Relaxed structures from a DFT study of C on O's site next to Si on Zr's site in ZrO2 (P21/c); on the O site with 3 Zr at 2.05 to 2.16 Å

They can include metastable forms, forms that only their symmetry keeps from distorting, and reference structures, such as a clean host or a free molecule. Many lattices were held, and may come from another functional. Learned potentials proposed many of the starting structures, and made any amorphous part.

A supercell with the defect (1 C, 95 O, 1 Si and 47 Zr atoms, charge +2), relaxed in r2SCAN:
144
Lattice="-4.2917 -10.4497 -5.2508 4.2917 -10.4497 5.2508 -11.1685 5.2249 5.2802" pbc="T T T"
Zr -3.396 -10.23 -3.74
O -4.958 -9.103 -2.762
O -4.474 -11.797 -2.535
O -4.481 -6.532 -2.479
O -7.764 -9.582 -1.872
O -2.612 -14.798 -1.805
O -2.63 -9.545 -1.847
O -2.397 -4.155 -1.716
Zr -6.044 -10.675 -1.551
Zr -6.092 -5.449 -1.517
Zr -3.82 -13.287 -1.112
Zr -8.979 -8.078 -1.104
Zr -3.804 -8.048 -1.105
O -2.074 -17.432 -0.813
O -2.104 -12.171 -0.801
O -7.257 -12.144 -0.804
O -7.272 -6.95 -0.803
O -2.099 -6.922 -0.762
C -2.749 -3.14 -0.776
O -12.44 -6.901 -0.749
O -5.391 -3.811 -0.203
O -0.206 -19.593 -0.126
O -5.386 -14.416 -0.117
O -0.249 -14.392 -0.055
O -10.556 -9.176 -0.091
O -5.395 -9.176 -0.141
O -0.233 -9.189 -0.106
O -0.153 -3.996 -0.108
O -10.561 -3.942 -0.09
O -4.919 -11.72 0.1
O -10.074 -6.5 0.139
O -4.959 -6.449 0.123
O -2.876 -3.755 0.553
O -3.065 -13.951 0.807
O -8.196 -8.765 0.775
O -3.059 -8.732 0.783
O -13.35 -3.496 0.838
O -8.209 -3.533 0.8
Zr -1.321 -18.051 1.108
Zr -6.488 -12.834 1.101
Zr -1.38 -12.837 1.095
Zr -11.643 -7.614 1.144
Zr -6.516 -7.623 1.107
Zr -1.335 -7.638 1.116
Zr -1.324 -2.489 1.093
Zr -11.643 -2.376 1.149
Zr -6.543 -2.4 1.137
Zr -4.267 -15.456 1.529
Zr -9.404 -10.229 1.548
Zr -4.28 -10.218 1.498
Zr -9.423 -5.014 1.545
Zr -4.253 -5.043 1.521
Zr 0.944 -5.025 1.535
Zr -4.233 0.192 1.51
Zr 0.924 -15.414 1.592
Zr 0.915 -10.257 1.555
O -2.551 -0.983 1.725
O -2.508 -16.53 1.823
O -2.544 -11.3 1.808
O -7.708 -11.372 1.861
O -7.715 -6.152 1.862
O -2.572 -6.183 1.877
O -12.861 -6.115 1.852
O -7.693 -0.895 1.859
O -5.83 -14.325 2.517
O -5.842 -9.095 2.505
O -0.642 -9.142 2.525
O -10.981 -3.887 2.544
O -5.813 -3.905 2.477
O -0.651 -3.912 2.504
O -5.815 1.329 2.522
O -10.98 -9.115 2.561
O -0.602 -14.243 2.656
O -5.349 -11.777 2.744
O -5.348 -6.549 2.749
O -5.346 -1.348 2.722
O -5.349 -17.015 2.761
O -10.491 -11.807 2.77
O -10.519 -6.565 2.794
O -0.199 -6.588 2.758
O -10.466 -1.362 2.771
O -0.324 -11.888 2.856
O -3.416 -4.24 3.307
O -3.488 -14.762 3.423
O -8.628 -14.743 3.42
O -8.622 -9.517 3.427
O -3.509 -9.503 3.398
O -8.621 -4.315 3.43
O -8.612 0.907 3.445
O 1.645 -9.682 3.524
Zr -6.917 -10.651 3.741
Zr -1.856 -10.61 3.731
Zr -1.759 -5.461 3.732
Zr -6.932 -5.447 3.748
Zr -6.922 -15.888 3.758
Zr -12.053 -10.665 3.78
Zr -12.085 -5.435 3.764
Zr -11.979 -0.262 3.801
Zr -6.912 -0.218 3.752
Si -0.194 -13.108 4.066
Zr -4.665 -2.828 4.133
Zr -4.707 -13.275 4.154
Zr -9.796 -13.247 4.192
Zr -9.838 -8.058 4.202
Zr 0.487 -8.069 4.176
Zr -4.698 -8.027 4.163
Zr -9.827 -2.86 4.186
Zr -9.809 2.385 4.161
O -8.124 -12.118 4.524
O -2.999 -12.14 4.471
O -8.155 -6.894 4.537
O -2.988 -6.899 4.499
O -8.121 -1.722 4.497
O -6.252 -9.162 5.145
O -6.233 -3.95 5.133
O -1.096 -9.221 5.157
O -0.613 -11.845 5.277
O -11.128 3.958 5.299
O -10.914 -11.672 5.431
O -5.779 -11.711 5.388
O -5.786 -6.494 5.382
O -0.614 -6.523 5.38
O -10.903 -1.309 5.423
O -5.766 -1.271 5.376
O -10.946 -6.497 5.459
O -3.897 -8.746 6.044
O -3.877 -3.541 6.003
O -9.04 -8.768 6.07
O 1.24 -8.719 6.077
O -9.041 -3.576 6.11
O -9.062 1.737 6.092
Zr -7.342 -7.632 6.395
Zr -2.194 -7.623 6.378
Zr -7.336 -2.387 6.363
Zr -5.102 -10.222 6.78
Zr -5.073 -5.011 6.769
O -3.394 -6.135 7.115
O -8.524 -0.906 7.115
O -8.564 -11.322 7.185
O -8.606 -6.234 7.248
O -6.644 -9.116 7.78
O -6.696 -3.915 7.78
O -6.178 -6.564 7.993
Zr -7.69 -5.352 8.938
